Relaxed structures: R-3m CdCl2(0001) on R3m InSe(0001)

1 cell of CdCl2(0001) on 1 of InSe(0001), with [11-20] along [1-210]; the film is strained by +4.7% and +4.7% in the plane and −4.9% along its normal. The learned potential PET-MAD placed the film on the substrate, for up to three pairs of terminations. DFT then relaxed up to 6 Å on each side of the interface, with the rest of the substrate held and the rest of the film rigid, and the same atoms of each slab alone.

The interface (4 Cd, 8 Cl, 6 In and 6 Se atoms), relaxed in r2SCAN+rVV10:
24
Lattice="4.022 0 0 -2.011 3.4832 0 0 0 57.6" pbc="T T F"
Se 0.005 0.006 6.523
In 0.005 2.328 7.797
In 0 2.322 10.592
Se 0 0 11.862
Se 0 2.322 14.967
In 2.011 1.161 16.236
In 2.011 1.161 19.024
Se 0 2.322 20.295
Se 2.011 1.161 23.399
In 0.001 0 24.667
In -2.003 3.478 27.455
Se 2.02 1.155 28.72
Cl -1.991 3.461 31.766
Cd 2.031 1.138 33.098
Cl 0.021 2.298 34.437
Cl 2.033 1.13 37.288
Cd 0.022 2.291 38.634
Cl -1.99 3.451 39.98
Cl 0.022 2.291 42.797
Cd -1.989 3.452 44.143
Cl 2.032 1.129 45.489
Cl -1.991 3.453 48.374
Cd 2.031 1.131 49.716
Cl 0.018 2.29 51.067

The strained slab of R-3m CdCl2(0001) alone (4 Cd and 8 Cl atoms), relaxed in r2SCAN+rVV10:
12
Lattice="4.022 0 0 -2.011 3.4832 0 0 0 33.6" pbc="T T F"
Cl -1.992 3.449 7.123
Cd 2.031 1.128 8.473
Cl 0.021 2.287 9.815
Cl 2.035 1.126 12.698
Cd 0.024 2.287 14.044
Cl -1.988 3.447 15.39
Cl 0.024 2.287 18.207
Cd -1.987 3.448 19.553
Cl 2.034 1.125 20.899
Cl -1.989 3.449 23.785
Cd 2.033 1.126 25.126
Cl 0.02 2.286 26.477
